Relaxed surfaces of LiSn7Pt4 (P-43m)

Miller indices refer to the conventional cell with roughly a = 6.4 Å. A slab's termination, or an adsorbate's site, needn't be the most stable one. Unless it was free, the lattice is the bulk crystal's, which may come from another functional.

A (111) slab (3 Li, 12 Pt and 21 Sn atoms), relaxed in RPBE with the first 20 atoms held:
36
Lattice="9.2218 0 0 4.6109 7.9863 0 0 0 23.692" pbc="T T F"
Sn 2.297 1.326 5.848
Sn 6.925 1.326 5.848
Sn 4.611 5.334 5.848
Li 9.222 5.324 6.297
Pt 0 0 6.866
Pt 4.611 0.047 6.936
Pt 2.346 3.97 6.936
Pt 6.876 3.97 6.936
Sn 9.222 2.624 7.723
Sn 4.611 2.662 7.715
Sn 6.883 6.675 7.723
Sn 11.561 6.675 7.723
Li 0 0 9.655
Sn 4.611 0 9.655
Sn 2.305 3.993 9.655
Sn 6.916 3.993 9.655
Pt 4.611 2.662 10.592
Pt 9.222 2.666 10.597
Pt 6.92 6.653 10.597
Pt 11.524 6.653 10.597
Sn 2.294 1.325 11.512
Sn 6.927 1.325 11.512
Sn 4.611 5.337 11.512
Sn 9.222 5.324 11.577
Li 4.611 2.662 13.322
Sn 9.222 2.66 13.458
Sn 6.914 6.656 13.458
Sn 11.529 6.656 13.458
Pt 2.263 1.306 14.292
Pt 6.959 1.306 14.292
Pt 4.611 5.374 14.292
Pt 9.222 5.324 14.363
Sn 4.611 0.103 15.18
Sn 2.395 3.941 15.18
Sn 6.827 3.941 15.18
Sn 0 0 15.448

A (111) slab with O added as an adsorbate (3 Li, 1 O, 12 Pt and 21 Sn atoms), relaxed in RPBE with the first 20 atoms held:
37
Lattice="9.2218 0 0 4.6109 7.9863 0 0 0 23.692" pbc="T T F"
Sn 0 0 5.74
Sn 4.611 0.099 6.008
Sn 2.391 3.944 6.008
Sn 6.831 3.944 6.008
Pt 9.222 5.324 6.848
Pt 2.26 1.305 6.885
Pt 6.962 1.305 6.885
Pt 4.611 5.377 6.885
Sn 9.222 2.663 7.735
Sn 6.918 6.655 7.735
Sn 11.526 6.655 7.735
Li 4.611 2.662 7.857
Sn 2.305 1.331 9.655
Sn 6.916 1.331 9.655
Sn 4.611 5.324 9.655
Sn 9.222 5.324 9.655
Pt 4.611 2.662 10.6
Pt 9.222 2.666 10.595
Pt 6.92 6.653 10.595
Pt 11.524 6.653 10.595
Sn 6.92 3.995 11.423
Sn 4.582 0.038 11.532
Sn 2.324 3.949 11.532
Li 13.83 7.985 11.572
Sn 11.542 6.664 13.334
Sn 9.234 2.531 13.474
Sn 6.809 6.731 13.474
Sn 4.795 2.768 13.61
Pt 7.126 4.114 14.044
Pt 4.559 0.109 14.236
Pt 2.373 3.893 14.236
Pt 13.766 7.948 14.526
Sn 2.294 1.325 15.38
Li 9.845 5.684 15.71
Sn 6.737 0.465 15.956
Sn 3.771 5.602 15.956
O 11.225 6.481 16.725

A (111) slab with O added as an adsorbate (3 Li, 1 O, 12 Pt and 21 Sn atoms), relaxed in RPBE with the first 20 atoms held:
37
Lattice="9.2218 0 0 4.6109 7.9863 0 0 0 23.692" pbc="T T F"
Sn 0 0 5.74
Sn 4.611 0.099 6.008
Sn 2.391 3.944 6.008
Sn 6.831 3.944 6.008
Pt 9.222 5.324 6.848
Pt 2.26 1.305 6.885
Pt 6.962 1.305 6.885
Pt 4.611 5.377 6.885
Sn 9.222 2.663 7.735
Sn 6.918 6.655 7.735
Sn 11.526 6.655 7.735
Li 4.611 2.662 7.857
Sn 2.305 1.331 9.655
Sn 6.916 1.331 9.655
Sn 4.611 5.324 9.655
Sn 9.222 5.324 9.655
Pt 4.611 2.662 10.6
Pt 9.222 2.666 10.595
Pt 6.92 6.653 10.595
Pt 11.524 6.653 10.595
Sn 4.607 0.009 11.535
Sn 2.304 3.951 11.469
Sn 6.931 3.999 11.47
Li 0.046 0.068 11.556
Sn 9.225 2.614 13.437
Sn 4.651 2.661 13.404
Sn 11.861 6.535 13.35
Sn 6.823 6.681 13.446
Pt 2.423 3.85 14.202
Pt 6.895 3.978 14.199
Pt 4.488 0.2 14.317
Pt 9.209 0.009 14.405
O 10.301 6.47 14.69
Li 9.128 5.185 15.093
Sn 6.964 1.394 15.325
Sn 2.262 1.348 15.404
Sn 4.686 5.246 15.415

A (111) slab (3 Li, 12 Pt and 21 Sn atoms), relaxed in RPBE with the first 20 atoms held:
36
Lattice="9.2218 0 0 4.6109 7.9863 0 0 0 23.692" pbc="T T F"
Sn 0 0 5.74
Sn 4.611 0.099 6.008
Sn 2.391 3.944 6.008
Sn 6.831 3.944 6.008
Pt 9.222 5.324 6.848
Pt 2.26 1.305 6.885
Pt 6.962 1.305 6.885
Pt 4.611 5.377 6.885
Sn 9.222 2.663 7.735
Sn 6.918 6.655 7.735
Sn 11.526 6.655 7.735
Li 4.611 2.662 7.857
Sn 2.305 1.331 9.655
Sn 6.916 1.331 9.655
Sn 4.611 5.324 9.655
Sn 9.222 5.324 9.655
Pt 4.611 2.662 10.6
Pt 9.222 2.666 10.595
Pt 6.92 6.653 10.595
Pt 11.524 6.653 10.595
Sn 4.612 0 11.504
Sn 2.306 3.994 11.504
Sn 6.917 3.994 11.499
Li 0.004 0.002 11.591
Sn 9.228 2.638 13.454
Sn 4.616 2.665 13.453
Sn 6.899 6.673 13.454
Sn 11.561 6.675 13.453
Pt 4.616 0.054 14.225
Pt 2.354 3.971 14.225
Pt 6.879 3.972 14.221
Pt 0.009 0.005 14.306
Li 9.23 5.329 14.885
Sn 2.307 1.332 15.315
Sn 6.93 1.334 15.314
Sn 4.621 5.334 15.314

A (111) slab with CO added as an adsorbate (1 C, 3 Li, 1 O, 12 Pt and 21 Sn atoms), relaxed in RPBE with the first 20 atoms held:
38
Lattice="9.2218 0 0 4.6109 7.9863 0 0 0 23.692" pbc="T T F"
Sn 0 0 5.74
Sn 4.611 0.099 6.008
Sn 2.391 3.944 6.008
Sn 6.831 3.944 6.008
Pt 9.222 5.324 6.848
Pt 2.26 1.305 6.885
Pt 6.962 1.305 6.885
Pt 4.611 5.377 6.885
Sn 9.222 2.663 7.735
Sn 6.918 6.655 7.735
Sn 11.526 6.655 7.735
Li 4.611 2.662 7.857
Sn 2.305 1.331 9.655
Sn 6.916 1.331 9.655
Sn 4.611 5.324 9.655
Sn 9.222 5.324 9.655
Pt 4.611 2.662 10.6
Pt 9.222 2.666 10.595
Pt 6.92 6.653 10.595
Pt 11.524 6.653 10.595
Sn 2.321 3.988 11.477
Sn 6.899 3.987 11.476
Li 9.22 0.012 11.562
Sn 9.22 7.976 11.645
Sn 9.217 2.638 13.373
Sn 6.839 6.662 13.432
Sn 11.592 6.661 13.434
Sn 4.605 2.56 13.495
Pt 2.35 3.963 14.179
Pt 6.855 3.96 14.176
Pt 9.216 0.01 14.298
Pt 9.216 7.893 14.513
Li 9.213 5.201 14.828
Sn 4.604 5.315 15.335
Sn 2.126 1.44 15.387
Sn 7.084 1.44 15.386
C 9.216 7.39 16.348
O 9.216 7.078 17.472

A (111) slab with CO added as an adsorbate (1 C, 3 Li, 1 O, 12 Pt and 21 Sn atoms), relaxed in RPBE with the first 20 atoms held:
38
Lattice="9.2218 0 0 4.6109 7.9863 0 0 0 23.692" pbc="T T F"
Sn 2.297 1.326 5.848
Sn 6.925 1.326 5.848
Sn 4.611 5.334 5.848
Li 9.222 5.324 6.297
Pt 0 0 6.866
Pt 4.611 0.047 6.936
Pt 2.346 3.97 6.936
Pt 6.876 3.97 6.936
Sn 9.222 2.624 7.723
Sn 4.611 2.662 7.715
Sn 6.883 6.675 7.723
Sn 11.561 6.675 7.723
Li 0 0 9.655
Sn 4.611 0 9.655
Sn 2.305 3.993 9.655
Sn 6.916 3.993 9.655
Pt 4.611 2.662 10.592
Pt 9.222 2.666 10.597
Pt 6.92 6.653 10.597
Pt 11.524 6.653 10.597
Sn 2.297 1.326 11.5
Sn 6.925 1.326 11.5
Sn 4.611 5.334 11.499
Sn 9.221 5.324 11.686
Li 4.61 2.661 13.203
Sn 9.221 2.667 13.473
Sn 6.92 6.651 13.472
Sn 11.522 6.651 13.472
Pt 2.26 1.304 14.249
Pt 6.958 1.305 14.249
Pt 4.61 5.373 14.248
Pt 9.221 5.322 14.584
Sn 4.61 0.322 15.212
Sn 2.584 3.831 15.211
Sn 6.635 3.831 15.212
Sn 4.609 7.985 15.5
C 9.219 5.322 16.493
O 9.219 5.325 17.658
